Relaxed point defects in Nb2C (P-3m1)

Each is one defect in a periodic cell, named by the atoms that it adds and removes. Nearby atoms may have rearranged, and its site needn't be the most stable one. Unless it was free, the lattice is the bulk crystal's, which may come from another functional.

Te in place of one Nb atom (C18Nb35Te), relaxed in r2SCAN:
54
Lattice="-9.3998 0 0 4.6999 -8.1405 0 0 0 9.9658" pbc="T T T"
Nb -1.598 -6.314 1.195
Nb 1.598 -6.314 1.195
Nb -6.266 -3.654 1.195
Nb -3.134 -3.654 1.195
Nb -7.864 -0.886 1.195
Nb -4.7 -0.904 1.232
Nb -1.536 -0.886 1.195
Nb 0 -3.618 1.269
Te -4.7 -6.331 1.835
Nb 0 -7.23 3.721
Nb -1.572 -4.525 3.727
Nb 1.572 -4.525 3.727
Nb -6.272 -1.812 3.721
Nb -3.128 -1.812 3.721
Nb 0 -1.803 3.727
Nb -3.088 -7.262 3.84
Nb 3.088 -7.262 3.84
Nb -4.7 -4.47 3.84
C -3.131 -5.425 5.02
C 0 -5.43 4.969
C 3.131 -5.425 5.02
C -7.831 -2.712 4.969
C -4.7 -2.679 5.003
C -1.569 -2.712 4.969
C -6.237 -0.017 5.003
C -3.163 -0.017 5.003
C 0 -0.003 5.02
Nb -4.7 -6.331 6.247
Nb -1.555 -6.327 6.237
Nb 1.555 -6.327 6.237
Nb -6.277 -3.61 6.237
Nb -3.123 -3.61 6.237
Nb 0 -3.618 6.182
Nb -7.831 -0.917 6.237
Nb -4.7 -0.904 6.22
Nb -1.568 -0.917 6.237
Nb -3.155 -7.223 8.693
Nb 0 -7.244 8.72
Nb 3.155 -7.223 8.693
Nb -4.7 -4.548 8.693
Nb -1.53 -4.501 8.681
Nb 1.53 -4.501 8.681
Nb 0 -1.851 8.681
Nb -6.26 -1.805 8.72
Nb -3.14 -1.805 8.72
C -3.062 -5.386 9.834
C 3.062 -5.386 9.834
C 0 -0.083 9.834
C -1.575 -8.136 9.953
C 1.575 -8.136 9.953
C 0 -5.429 9.956
C -7.831 -2.712 9.956
C -4.7 -2.723 9.953
C -1.569 -2.712 9.956
